Relaxed structures: Cmcm NaAlF4(010) on Cmce Bi2TeO6(010)

3 cells of NaAlF4(010) on 2 of Bi2TeO6(010), with [001] along [100]; the film is strained by +2.8% and −0.7% in the plane and −0.6% along its normal. The learned potential PET-MAD placed the film on the substrate, for up to three pairs of terminations. DFT then relaxed up to 6 Å on each side of the interface, with the rest of the substrate held and the rest of the film rigid, and the same atoms of each slab alone.

The interface (18 Al, 24 Bi, 72 F, 18 Na, 72 O and 12 Te atoms), relaxed in r2SCAN+rVV10:
216
Lattice="5.362 0 0 0 10.7465 0 0 0 60.48" pbc="T T F"
O 1.271 0.973 6.857
O 3.954 1.718 6.855
O 1.271 6.346 6.857
O 3.954 7.091 6.855
Bi 2.907 0.309 7.906
Bi 0.225 2.377 7.914
Bi 2.907 5.683 7.906
Bi 0.225 7.751 7.914
O 5.21 0.562 9.179
O 2.529 2.119 9.182
O 5.21 5.935 9.179
O 2.529 7.492 9.182
O 4.227 3.772 10.498
O 1.545 4.286 10.497
O 4.227 9.145 10.498
O 1.545 9.659 10.497
Te 5.325 0.004 10.988
Te 2.643 2.679 10.989
Te 5.325 5.378 10.988
Te 2.643 8.053 10.989
O 3.744 1.1 11.455
O 1.063 1.587 11.452
O 3.744 6.473 11.455
O 1.063 6.96 11.452
O 2.681 3.08 12.826
O 0 4.98 12.826
O 2.681 8.453 12.826
O 0 10.353 12.826
Bi 0 2.739 13.84
Bi 2.681 5.321 13.84
Bi 0 8.112 13.84
Bi 2.681 10.695 13.84
O 1.341 1.343 15.146
O 4.021 1.343 15.146
O 1.341 4.03 15.107
O 4.021 4.03 15.107
O 1.341 6.717 15.146
O 4.021 6.717 15.146
O 1.341 9.403 15.107
O 4.021 9.403 15.107
Bi 0 0.052 16.413
Bi 2.681 2.635 16.413
Bi 0 5.425 16.413
Bi 2.681 8.008 16.413
O 2.681 0.393 17.428
O 0 2.293 17.428
O 2.681 5.766 17.428
O 0 7.667 17.428
O 1.341 4.03 18.808
O 4.021 4.03 18.808
O 1.341 9.403 18.808
O 4.021 9.403 18.808
Te 2.681 0 19.249
Te 0 2.687 19.249
Te 2.681 5.373 19.249
Te 0 8.06 19.249
O 1.341 1.343 19.691
O 4.021 1.343 19.691
O 1.341 6.717 19.691
O 4.021 6.717 19.691
O 0 3.08 21.071
O 2.681 4.98 21.071
O 0 8.453 21.071
O 2.681 10.353 21.071
Bi 2.681 2.739 22.085
Bi 0 5.321 22.085
Bi 2.681 8.112 22.085
Bi 0 10.695 22.085
O 1.341 1.343 23.391
O 4.021 1.343 23.391
O 1.341 4.03 23.353
O 4.021 4.03 23.353
O 1.341 6.717 23.391
O 4.021 6.717 23.391
O 1.341 9.403 23.353
O 4.021 9.403 23.353
Bi 2.681 0.052 24.659
Bi 0 2.635 24.659
Bi 2.681 5.425 24.659
Bi 0 8.008 24.659
O 0 0.393 25.673
O 2.681 2.293 25.673
O 0 5.766 25.673
O 2.681 7.667 25.673
O 1.588 4.258 27.034
O 4.285 9.156 27.045
O 1.594 9.622 27.041
O 4.301 3.786 27.078
Te 2.705 2.707 27.488
Te 0.039 5.381 27.525
Te 2.713 8.058 27.511
Te 0.026 10.718 27.476
O 3.827 1.088 27.935
O 1.153 1.561 27.918
O 3.832 6.482 27.985
O 1.13 6.983 27.979
O 2.801 3.202 29.281
O 0.145 4.812 29.336
O 2.825 8.66 29.297
O 0.132 10.238 29.293
Bi 5.125 2.729 30.066
Bi 5.095 8.396 30.495
Bi 2.439 10.551 30.607
Bi 2.398 4.523 31.298
O 1.332 2.811 31.524
O 1.281 9.216 31.594
O 4.026 9.737 31.613
O 4.143 3.584 31.688
Na 0.237 2.712 33.571
Na 0.149 9.848 33.56
F 1.9 4.666 33.693
F 1.673 0.818 33.863
F 4.235 0.991 33.882
F 4.229 7.893 33.902
F 1.64 8.032 34.021
F 4.417 4.62 34.145
Na 0.353 6.353 34.602
Al 2.95 0.917 35.068
F 2.847 2.741 35.116
Al 2.98 8.09 35.12
Al 2.994 4.51 35.151
F 3.095 9.867 35.199
F 2.901 6.284 35.385
F 1.45 4.504 36.234
F 1.628 0.897 36.383
F 4.281 1.01 36.398
F 4.368 8.052 36.376
F 4.159 4.43 36.545
F 1.677 8.148 36.466
F 0.299 6.292 37.532
Al 0.281 0.932 37.64
F 0.336 2.721 37.598
F 0.239 9.895 37.579
Al 0.267 4.494 37.666
Al 0.295 8.111 37.666
F 1.542 0.932 38.924
F 4.391 0.931 38.921
F 1.542 4.514 38.924
F 4.391 4.514 38.921
F 1.542 8.096 38.924
F 4.391 8.096 38.921
Na 2.967 2.723 39.266
Na 2.967 6.305 39.266
Na 2.967 9.887 39.266
Na 0.285 0.931 40.89
Na 0.285 4.513 40.89
Na 0.285 8.095 40.89
F 1.709 2.723 41.236
F 4.222 2.72 41.233
F 1.709 6.305 41.236
F 4.222 6.302 41.233
F 1.709 9.887 41.236
F 4.222 9.884 41.233
Al 2.967 2.721 42.498
Al 2.967 6.303 42.498
Al 2.967 9.886 42.498
F 2.965 0.93 42.575
F 2.965 4.513 42.575
F 2.965 8.095 42.575
F 4.309 2.724 43.746
F 4.309 6.306 43.746
F 4.309 9.889 43.746
F 1.629 2.722 43.751
F 1.629 6.304 43.751
F 1.629 9.886 43.751
F 0.287 0.933 44.918
F 0.287 4.515 44.918
F 0.287 8.097 44.918
Al 0.286 2.723 44.998
Al 0.286 6.306 44.998
Al 0.286 9.888 44.998
F 1.542 2.723 46.262
F 4.391 2.723 46.26
F 1.542 6.305 46.262
F 4.391 6.305 46.26
F 1.542 9.887 46.262
F 4.391 9.887 46.26
Na 2.967 0.932 46.605
Na 2.967 4.514 46.605
Na 2.967 8.096 46.605
Na 0.285 2.722 48.228
Na 0.285 6.304 48.228
Na 0.285 9.886 48.228
F 1.709 0.932 48.575
F 4.222 0.929 48.571
F 1.709 4.514 48.575
F 4.222 4.511 48.571
F 1.709 8.096 48.575
F 4.222 8.093 48.571
Al 2.968 0.93 49.835
Al 2.968 4.512 49.835
Al 2.968 8.095 49.835
F 2.966 2.721 49.918
F 2.966 6.303 49.918
F 2.966 9.886 49.918
F 1.629 0.928 51.094
F 4.309 0.931 51.09
F 1.629 4.51 51.094
F 4.309 4.513 51.09
F 1.629 8.092 51.094
F 4.309 8.096 51.09
F 0.286 2.722 52.269
F 0.286 6.304 52.269
F 0.286 9.886 52.269
Al 0.286 0.931 52.384
Al 0.286 4.513 52.384
Al 0.286 8.095 52.384
F 1.575 0.933 53.588
F 4.353 0.932 53.582
Na 2.966 2.724 53.572
F 1.575 4.515 53.588
F 4.353 4.515 53.582
Na 2.966 6.307 53.572
F 1.575 8.097 53.588
F 4.353 8.097 53.582
Na 2.966 9.889 53.572

The strained slab of Cmcm NaAlF4(010) alone (18 Al, 72 F and 18 Na atoms), relaxed in r2SCAN+rVV10:
108
Lattice="5.362 0 0 0 10.7465 0 0 0 33.6" pbc="T T F"
F 1.671 0.943 6.97
F 4.251 0.94 6.961
Na 0.279 2.733 6.982
F 1.671 4.52 6.969
F 4.253 4.527 6.963
Na 0.285 6.315 6.982
F 1.673 8.107 6.966
F 4.254 8.104 6.965
Na 0.283 9.898 6.985
Al 2.965 0.942 8.166
Al 2.964 4.523 8.166
Al 2.964 8.105 8.166
F 2.966 2.732 8.28
F 2.959 6.314 8.28
F 2.962 9.897 8.282
F 1.628 0.945 9.461
F 4.309 0.942 9.453
F 1.627 4.524 9.461
F 4.309 4.525 9.452
F 1.625 8.108 9.459
F 4.307 8.106 9.454
F 0.282 2.734 10.63
F 0.284 6.317 10.631
F 0.284 9.899 10.63
Al 0.284 0.944 10.713
Al 0.284 4.525 10.713
Al 0.284 8.108 10.712
F 1.539 0.943 11.975
F 4.388 0.943 11.972
F 1.539 4.526 11.975
F 4.388 4.525 11.972
F 1.539 8.108 11.975
F 4.388 8.107 11.972
Na 2.964 2.734 12.317
Na 2.964 6.316 12.317
Na 2.964 9.899 12.317
Na 0.283 0.942 13.941
Na 0.283 4.525 13.941
Na 0.283 8.107 13.941
F 1.706 2.735 14.288
F 4.219 2.732 14.284
F 1.706 6.317 14.288
F 4.219 6.314 14.284
F 1.706 9.899 14.288
F 4.219 9.896 14.284
Al 2.964 2.733 15.549
Al 2.964 6.315 15.549
Al 2.964 9.897 15.549
F 2.963 0.942 15.626
F 2.963 4.524 15.626
F 2.963 8.107 15.626
F 1.627 2.734 16.802
F 4.307 2.736 16.797
F 1.627 6.316 16.802
F 4.307 6.318 16.797
F 1.627 9.898 16.802
F 4.307 9.9 16.797
F 0.284 0.944 17.969
Al 0.284 2.735 18.049
F 0.284 4.527 17.969
Al 0.284 6.317 18.049
F 0.284 8.109 17.969
Al 0.284 9.899 18.049
F 1.539 2.735 19.313
F 4.388 2.734 19.311
F 1.539 6.317 19.313
F 4.388 6.316 19.311
F 1.539 9.899 19.313
F 4.388 9.899 19.311
Na 2.964 0.943 19.656
Na 2.964 4.526 19.656
Na 2.964 8.108 19.656
Na 0.283 2.733 21.279
Na 0.283 6.316 21.279
Na 0.283 9.898 21.279
F 1.706 0.943 21.626
F 4.219 0.941 21.622
F 1.706 4.526 21.626
F 4.219 4.523 21.622
F 1.706 8.108 21.626
F 4.219 8.105 21.622
Al 2.966 0.942 22.886
Al 2.966 4.524 22.886
Al 2.966 8.106 22.886
F 2.963 2.733 22.969
F 2.963 6.315 22.969
F 2.963 9.897 22.969
F 1.627 0.939 24.145
F 4.307 0.943 24.141
F 1.627 4.522 24.145
F 4.307 4.525 24.141
F 1.627 8.104 24.145
F 4.307 8.107 24.141
F 0.283 2.734 25.32
F 0.283 6.316 25.32
F 0.283 9.898 25.32
Al 0.283 0.942 25.435
Al 0.283 4.524 25.435
Al 0.283 8.107 25.435
F 1.573 0.945 26.639
F 4.351 0.944 26.633
Na 2.963 2.736 26.623
F 1.573 4.527 26.639
F 4.351 4.526 26.633
Na 2.963 6.318 26.623
F 1.573 8.109 26.639
F 4.351 8.108 26.633
Na 2.963 9.9 26.623
